Relaxed structures: Fm-3m Ag(110) on Pnma CaSnO3(100)

4 cells of Ag(110) on 1 of CaSnO3(100), with [1-10] along [001]; the film is strained by −3.4% and −4.6% in the plane and +4.8% along its normal. The learned potential PET-MAD placed the film on the substrate, for up to three pairs of terminations. DFT then relaxed up to 6 Å on each side of the interface, with the rest of the substrate held and the rest of the film rigid, and the same atoms of each slab alone.

The interface (Ag32Ca14O42Sn14), relaxed in r2SCAN+rVV10:
102
Lattice="5.5101 0 0 0 7.8854 0 0 0 44.8" pbc="T T F"
O 3.823 0.141 6.756
O 3.823 3.803 6.755
O 0.665 1.971 7.414
Ca 2.985 5.915 7.391
Sn 5.473 0.09 7.8
Ca 2.873 1.973 7.776
Sn 5.473 3.852 7.799
O 5.249 5.913 7.841
O 1.73 4.329 8.744
O 1.729 7.498 8.745
O 4.532 0.382 9.556
O 4.531 3.558 9.554
Ca 0.1 5.914 10.243
O 2.195 1.971 10.266
Sn 2.762 0.019 10.515
Sn 2.761 3.922 10.515
O 3.309 5.913 10.68
Ca 5.467 1.971 10.91
O 1.115 4.371 11.685
O 1.115 7.458 11.686
O 3.842 0.425 12.239
O 3.842 3.517 12.239
Ca 2.678 5.914 13.074
O 0.57 1.971 13.163
Sn 0 0 13.38
Sn 0 3.943 13.38
O 4.94 5.914 13.598
Ca 2.832 1.971 13.686
O 1.668 4.368 14.521
O 1.668 7.46 14.521
O 4.423 0.425 15.081
O 4.423 3.517 15.081
Ca 0.077 5.914 15.916
O 2.185 1.971 16.004
Sn 2.755 0 16.222
Sn 2.755 3.943 16.222
O 3.325 5.914 16.439
Ca 5.433 1.971 16.528
O 1.087 4.368 17.363
O 1.087 7.46 17.363
O 3.842 0.425 17.922
O 3.842 3.517 17.922
O 0.57 1.971 18.846
Ca 2.678 5.914 18.757
Sn 0 0 19.063
Sn 0 3.943 19.063
O 4.94 5.914 19.281
Ca 2.832 1.971 19.369
O 1.668 4.368 20.204
O 1.668 7.46 20.204
O 4.412 0.434 20.752
O 4.412 3.51 20.752
Ca 0.077 5.913 21.583
O 2.195 1.971 21.736
Sn 2.759 3.952 21.901
Sn 2.76 7.877 21.901
O 3.333 5.914 22.123
Ca 5.414 1.972 22.213
O 1.069 4.36 23
O 1.069 7.467 22.999
O 3.872 0.417 23.604
O 3.872 3.526 23.604
Ca 2.699 5.914 24.449
O 0.454 1.971 24.531
Sn 0.048 3.986 24.742
Sn 0.049 7.842 24.74
Ca 2.7 1.972 24.912
O 4.934 5.915 24.96
O 1.884 4.124 25.678
O 1.883 7.704 25.678
Ag 3.434 3.983 27.418
Ag 3.432 7.847 27.42
Ag 0.628 3.962 27.61
Ag 0.626 7.869 27.609
Ag 4.756 1.973 28.922
Ag 2.038 1.973 28.984
Ag 4.765 5.915 29.039
Ag 2.034 5.915 29.065
Ag 0.644 0.024 30.518
Ag 3.404 0.019 30.502
Ag 0.644 3.922 30.518
Ag 3.404 3.926 30.501
Ag 2.028 1.973 32.026
Ag 4.777 1.973 32.014
Ag 2.026 5.915 32.021
Ag 4.779 5.915 32.018
Ag 0.649 0.001 33.538
Ag 3.404 0.001 33.538
Ag 0.649 3.944 33.538
Ag 3.404 3.944 33.538
Ag 2.032 1.973 35.04
Ag 4.787 1.973 35.04
Ag 2.032 5.915 35.04
Ag 4.787 5.915 35.04
Ag 0.651 0.003 36.586
Ag 3.406 0.003 36.586
Ag 0.651 3.945 36.586
Ag 3.406 3.945 36.586
Ag 2.027 1.974 38.026
Ag 4.782 1.974 38.026
Ag 2.027 5.917 38.026
Ag 4.782 5.917 38.026

The strained slab of Fm-3m Ag(110) alone (Ag32), relaxed in r2SCAN+rVV10:
32
Lattice="5.5101 0 0 0 7.8854 0 0 0 24" pbc="T T F"
Ag 0.659 0.005 6.753
Ag 3.414 0.005 6.753
Ag 0.659 3.947 6.753
Ag 3.414 3.947 6.753
Ag 2.037 1.975 8.194
Ag 4.792 1.975 8.194
Ag 2.037 5.918 8.194
Ag 4.792 5.918 8.194
Ag 0.66 0.003 9.739
Ag 3.415 0.003 9.739
Ag 0.66 3.945 9.739
Ag 3.415 3.945 9.739
Ag 2.036 1.973 11.241
Ag 4.791 1.973 11.241
Ag 2.036 5.915 11.241
Ag 4.791 5.915 11.241
Ag 0.657 0.001 12.758
Ag 3.412 0.001 12.758
Ag 0.657 3.943 12.758
Ag 3.412 3.943 12.758
Ag 2.04 1.972 14.261
Ag 4.795 1.972 14.261
Ag 2.04 5.915 14.261
Ag 4.795 5.915 14.261
Ag 0.66 0.002 15.806
Ag 3.415 0.002 15.806
Ag 0.66 3.945 15.806
Ag 3.415 3.945 15.806
Ag 2.036 1.973 17.247
Ag 4.791 1.973 17.247
Ag 2.036 5.916 17.247
Ag 4.791 5.916 17.247
